Relaxed point defects in YScS3 (Pnma)

Each is one defect in a periodic cell, named by the atoms that it adds and removes. Nearby atoms may have rearranged, and its site needn't be the most stable one. Unless it was free, the lattice is the bulk crystal's, which may come from another functional.

Sn in place of one Sc atom (S36Sc11SnY12, charge +1), loosely relaxed in r2SCAN:
60
Lattice="7.0064 0 -6.3856 0 -9.5233 0 -7.0064 0 -12.7713" pbc="T T T"
S -2.222 -4.176 -17.077
S -2.158 -0.76 -17.117
S -0.348 -7.181 -16.915
Sc 0.002 -4.756 -15.966
Sn 0.002 0 -15.971
Y -2.838 -7.059 -15.724
S 0.349 -2.34 -15.009
S 2.217 -5.355 -14.853
S 2.158 -8.769 -14.822
S -1.284 -8.776 -13.947
S -1.282 -5.378 -13.893
S -3.15 -2.363 -13.679
Y -6.296 -7.081 -13.09
Y 0.717 -7.032 -12.974
Sc -3.502 -9.521 -12.778
Sc 3.481 -9.52 -12.762
Sc -3.504 -4.767 -12.776
Y -0.701 -2.446 -12.447
S -3.852 -7.163 -11.857
S 3.179 -7.135 -11.862
S -5.713 -4.142 -11.652
S 1.299 -4.145 -11.646
S -5.718 -0.748 -11.606
S 1.293 -0.713 -11.644
S -2.216 -4.16 -10.693
S -2.214 -0.722 -10.72
S -0.348 -7.164 -10.485
Y -4.173 -2.461 -9.818
Y 2.802 -2.361 -9.827
Sc 0.022 -4.787 -9.554
Sc -0.009 -0.025 -9.581
Y 4.205 -7.165 -9.326
Y -2.807 -7.101 -9.327
S 0.334 -2.401 -8.667
S 2.206 -8.878 -8.458
S 2.206 -5.476 -8.45
S -1.319 -8.854 -7.531
S 5.727 -8.815 -7.521
S -1.285 -5.448 -7.503
S 5.72 -5.378 -7.514
S -3.157 -2.365 -7.301
S 3.83 -2.394 -7.291
Y 0.689 -7.18 -6.638
Sc 3.473 -4.789 -6.393
Sc -3.469 -4.744 -6.387
Sc 3.531 -0.002 -6.406
Y 6.295 -2.5 -6.181
Y -0.687 -2.349 -6.13
S 3.154 -7.162 -5.469
S 1.295 -4.076 -5.274
S 1.328 -0.676 -5.251
S -2.213 -4.054 -4.325
S -2.212 -0.648 -4.321
S -0.327 -7.126 -4.098
Y 2.807 -2.424 -3.441
Sc 0.01 -9.512 -3.204
Sc -0.023 -4.732 -3.228
S 0.349 -2.363 -2.282
S 2.204 -8.799 -2.06
S 2.207 -5.366 -2.086

Sn in place of one Sc atom (S36Sc11SnY12, charge -1), relaxed in r2SCAN:
60
Lattice="7.0064 0 -6.3856 0 -9.5233 0 -7.0064 0 -12.7713" pbc="T T T"
S -2.228 -4.105 -17.084
S -0.401 -7.032 -16.959
Sn 0.008 -9.522 -15.963
Sc 0.012 -4.762 -15.957
Y -2.789 -7.091 -15.683
S 0.422 -2.489 -14.963
S 2.289 -8.754 -14.755
S 2.25 -5.421 -14.831
S -1.286 -5.412 -13.872
S -1.351 -8.733 -13.794
S -3.117 -2.391 -13.712
Y -6.298 -7.103 -13.026
Y 0.724 -7.102 -13.006
Sc -3.494 -4.761 -12.765
Sc -3.492 0 -12.769
Y -0.686 -2.417 -12.51
S -3.869 -7.133 -11.824
S 3.183 -7.121 -11.801
S -5.698 -4.107 -11.654
S -5.639 -0.785 -11.748
S 1.314 -4.112 -11.626
S 1.306 -0.688 -11.644
S -2.192 -4.111 -10.692
S -2.195 -0.704 -10.686
S -0.311 -7.144 -10.474
Y -4.195 -2.42 -9.852
Y 2.807 -2.362 -9.858
Sc 0.021 -4.77 -9.557
Sc 0.006 -0.012 -9.584
Y 4.22 -7.151 -9.295
Y -2.784 -7.138 -9.314
S 0.354 -2.391 -8.65
S 2.219 -8.864 -8.47
S 2.214 -5.465 -8.432
S -1.26 -8.862 -7.502
S 5.72 -8.825 -7.511
S -1.274 -5.451 -7.496
S 5.715 -5.402 -7.518
S 3.847 -2.402 -7.35
S -3.14 -2.37 -7.3
Y 0.721 -7.17 -6.639
Sc -3.482 -9.493 -6.374
Sc -3.477 -4.753 -6.391
Sc 3.495 -4.769 -6.369
Sc 3.508 -0.03 -6.396
Y -0.697 -2.353 -6.123
Y 6.306 -2.428 -6.146
S 3.165 -7.155 -5.464
S 1.297 -4.066 -5.265
S 1.282 -0.654 -5.266
S 4.742 -0.773 -4.403
S -2.195 -4.058 -4.327
S -2.194 -0.658 -4.298
S -0.333 -7.126 -4.113
Y 2.806 -2.381 -3.45
Sc 0.018 -9.505 -3.186
Sc 0.002 -4.746 -3.203
S 0.336 -2.372 -2.29
S 2.22 -8.816 -2.081
S 2.213 -5.407 -2.068

Sn in place of one Sc atom (S36Sc11SnY12, atomic moments summing to 0.7 μB), relaxed in r2SCAN:
60
Lattice="7.0064 0 -6.3856 0 -9.5233 0 -7.0064 0 -12.7713" pbc="T T T"
S -2.233 -4.158 -17.086
S -0.371 -7.111 -16.934
Sc 0.006 -4.761 -15.972
Sn 0.004 -0.004 -15.975
Y -2.818 -7.063 -15.714
S 0.38 -2.415 -15.004
S 2.234 -5.383 -14.853
S 2.221 -8.758 -14.795
S -1.324 -8.746 -13.893
S -1.278 -5.385 -13.885
S -3.138 -2.379 -13.705
Y -6.299 -7.078 -13.063
Y 0.72 -7.065 -12.999
Sc 3.495 -9.507 -12.772
Sc -3.498 -4.768 -12.779
Sc -3.497 -0.003 -12.783
Y -0.696 -2.451 -12.493
S -3.857 -7.153 -11.851
S 3.179 -7.13 -11.84
S -5.71 -4.138 -11.669
S -5.67 -0.782 -11.674
S 1.294 -0.71 -11.662
S 1.308 -4.136 -11.64
S -2.201 -4.149 -10.7
S -2.203 -0.728 -10.719
S -0.332 -7.167 -10.49
Y 2.806 -2.352 -9.852
Y -4.18 -2.457 -9.838
Sc 0.024 -4.793 -9.559
Sc -0.006 -0.032 -9.598
Y 4.209 -7.175 -9.32
Y -2.797 -7.117 -9.328
S 0.346 -2.409 -8.668
S 2.213 -8.893 -8.477
S 2.206 -5.494 -8.445
S -1.291 -8.877 -7.528
S 5.725 -8.818 -7.519
S -1.279 -5.469 -7.506
S 5.713 -5.388 -7.531
S -3.149 -2.369 -7.307
S 3.838 -2.405 -7.33
Y 0.705 -7.201 -6.648
Sc -3.469 -4.751 -6.397
Sc 3.477 -4.787 -6.391
Sc 3.523 -0.024 -6.408
Y 6.297 -2.474 -6.172
Y -0.692 -2.334 -6.137
S 3.162 -7.165 -5.476
S 1.294 -4.062 -5.28
S 1.305 -0.655 -5.265
S 4.797 -0.78 -4.385
S -2.201 -4.042 -4.341
S -2.205 -0.639 -4.316
S -0.335 -7.122 -4.116
Y 2.805 -2.413 -3.456
Sc 0.016 -9.503 -3.197
Sc -0.014 -4.735 -3.23
S 0.341 -2.363 -2.294
S 2.209 -8.8 -2.072
S 2.207 -5.379 -2.086

Sn in place of one Sc atom (S36Sc11SnY12, charge +1), relaxed in HSE06:
60
Lattice="7.0064 0 -6.3856 0 -9.5233 0 -7.0064 0 -12.7713" pbc="T T T"
S -2.218 -4.167 -17.086
S -2.159 -0.765 -17.129
S -0.373 -7.18 -16.927
Sc 0.002 -4.76 -15.966
Sn 0.001 -0.001 -15.969
Y -2.851 -7.054 -15.724
S 0.375 -2.344 -15.001
S 2.161 -8.763 -14.807
S 2.215 -5.364 -14.844
S -1.284 -8.752 -13.948
S -1.283 -5.384 -13.899
S -3.155 -2.363 -13.675
Y -6.3 -7.083 -13.099
Y 0.721 -7.028 -12.97
Sc -3.502 -4.764 -12.773
Sc -3.502 0 -12.775
Sc 3.484 -0.003 -12.756
Y -0.702 -2.446 -12.445
S -3.848 -7.162 -11.868
S 3.183 -7.137 -11.867
S -5.715 -4.139 -11.645
S 1.301 -4.134 -11.636
S -5.719 -0.772 -11.602
S 1.293 -0.716 -11.638
S -2.208 -4.153 -10.7
S -2.209 -0.723 -10.727
S -0.353 -7.163 -10.486
Y -4.154 -2.465 -9.82
Y 2.807 -2.357 -9.83
Sc 0.023 -4.788 -9.552
Sc -0.008 -0.023 -9.582
Y 4.201 -7.167 -9.328
Y -2.807 -7.1 -9.328
S 0.342 -2.401 -8.668
S 2.21 -8.877 -8.457
S 2.204 -5.487 -8.44
S -1.326 -8.854 -7.538
S 5.715 -8.81 -7.526
S -1.291 -5.461 -7.511
S 5.713 -5.391 -7.522
S -3.148 -2.368 -7.299
S 3.825 -2.392 -7.291
Y 0.686 -7.185 -6.642
Sc 3.473 -4.787 -6.393
Sc -3.471 -4.744 -6.383
Sc 3.524 0 -6.407
Y 6.288 -2.501 -6.189
Y -0.683 -2.344 -6.129
S 3.15 -7.16 -5.473
S 1.297 -4.065 -5.263
S 1.33 -0.673 -5.238
S -2.207 -4.041 -4.334
S -2.209 -0.649 -4.321
S -0.34 -7.125 -4.104
Y 2.809 -2.426 -3.444
Sc 0.01 -9.505 -3.196
Sc -0.023 -4.735 -3.225
S 0.356 -2.362 -2.287
S 2.211 -8.8 -2.052
S 2.206 -5.371 -2.074

Sn in place of one Sc atom (S36Sc11SnY12, atomic moments summing to 0.7 μB), relaxed in HSE06:
60
Lattice="7.0064 0 -6.3856 0 -9.5233 0 -7.0064 0 -12.7713" pbc="T T T"
S -2.23 -4.147 -17.097
S -0.391 -7.104 -16.945
Sc 0.006 -4.763 -15.972
Sn 0.003 -0.004 -15.975
Y -2.828 -7.065 -15.712
S 0.402 -2.424 -14.996
S 2.227 -8.752 -14.782
S 2.235 -5.391 -14.844
S -1.328 -8.731 -13.889
S -1.279 -5.394 -13.891
S -3.137 -2.382 -13.701
Y -6.301 -7.081 -13.066
Y 0.723 -7.066 -12.998
Sc 3.502 -9.508 -12.766
Sc -3.497 -4.768 -12.779
Sc -3.499 -0.003 -12.782
Y -0.693 -2.454 -12.49
S -3.859 -7.15 -11.855
S 3.18 -7.131 -11.838
S -5.71 -4.134 -11.665
S -5.67 -0.796 -11.676
S 1.3 -0.714 -11.655
S 1.313 -4.125 -11.632
S -2.199 -4.144 -10.707
S -2.198 -0.731 -10.727
S -0.336 -7.165 -10.489
Y 2.808 -2.352 -9.854
Y -4.17 -2.456 -9.845
Sc 0.024 -4.79 -9.561
Sc -0.005 -0.031 -9.6
Y 4.207 -7.176 -9.317
Y -2.797 -7.119 -9.328
S 0.353 -2.406 -8.667
S 2.214 -8.889 -8.477
S 2.203 -5.501 -8.437
S -1.291 -8.876 -7.533
S 5.719 -8.815 -7.524
S -1.282 -5.476 -7.515
S 5.709 -5.402 -7.537
S -3.145 -2.37 -7.306
S 3.836 -2.403 -7.333
Y 0.702 -7.201 -6.65
Sc -3.469 -4.751 -6.394
Sc 3.479 -4.785 -6.394
Sc 3.517 -0.022 -6.413
Y 6.296 -2.473 -6.174
Y -0.69 -2.333 -6.134
S 3.156 -7.164 -5.479
S 1.297 -4.053 -5.271
S 1.304 -0.655 -5.258
S 4.79 -0.786 -4.4
S -2.197 -4.034 -4.348
S -2.205 -0.643 -4.315
S -0.343 -7.123 -4.117
Y 2.808 -2.411 -3.457
Sc 0.015 -9.501 -3.193
Sc -0.014 -4.737 -3.227
S 0.347 -2.363 -2.296
S 2.207 -8.797 -2.066
S 2.204 -5.386 -2.077

Sn in place of one Sc atom (S36Sc11SnY12, charge -1), relaxed in HSE06:
60
Lattice="7.0064 0 -6.3856 0 -9.5233 0 -7.0064 0 -12.7713" pbc="T T T"
S -2.237 -4.102 -17.093
S -0.435 -7.014 -16.975
Sn 0.01 -9.522 -15.963
Sc 0.012 -4.758 -15.96
Y -2.803 -7.09 -15.672
S 0.459 -2.505 -14.943
S 2.252 -5.426 -14.821
S 2.309 -8.75 -14.731
S -1.28 -5.417 -13.876
S -1.353 -8.706 -13.777
S -3.122 -2.394 -13.711
Y -6.292 -7.11 -13.027
Y 0.733 -7.096 -12.999
Sc -3.494 -9.52 -12.77
Sc -3.489 -4.76 -12.766
Y -0.692 -2.417 -12.508
S -3.861 -7.125 -11.822
S 3.188 -7.122 -11.795
S -5.635 -0.815 -11.764
S -5.697 -4.103 -11.656
S 1.317 -4.096 -11.618
S 1.312 -0.697 -11.64
S -2.188 -4.109 -10.702
S -2.195 -0.702 -10.695
S -0.317 -7.15 -10.475
Y -4.183 -2.423 -9.862
Y 2.818 -2.361 -9.862
Sc 0.017 -4.774 -9.56
Sc 0.002 -0.016 -9.588
Y 4.213 -7.151 -9.289
Y -2.78 -7.134 -9.31
S 0.372 -2.394 -8.651
S 2.213 -8.859 -8.478
S 2.207 -5.47 -8.427
S -1.256 -8.862 -7.506
S 5.712 -8.82 -7.516
S -1.27 -5.462 -7.497
S 5.717 -5.42 -7.525
S 3.84 -2.399 -7.356
S -3.151 -2.368 -7.296
Y 0.725 -7.175 -6.641
Sc -3.469 -9.495 -6.357
Sc -3.475 -4.754 -6.385
Sc 3.498 -4.767 -6.378
Sc 3.491 -0.025 -6.41
Y 6.295 -2.438 -6.151
Y -0.704 -2.351 -6.125
S 3.17 -7.151 -5.468
S 1.296 -4.057 -5.262
S 1.274 -0.657 -5.262
S 4.724 -0.777 -4.426
S -2.187 -4.051 -4.333
S -2.186 -0.663 -4.292
S -0.347 -7.122 -4.116
Y 2.804 -2.382 -3.452
Sc 0.02 -9.499 -3.18
Sc 0.004 -4.744 -3.201
S 0.339 -2.367 -2.291
S 2.218 -8.816 -2.075
S 2.207 -5.409 -2.056
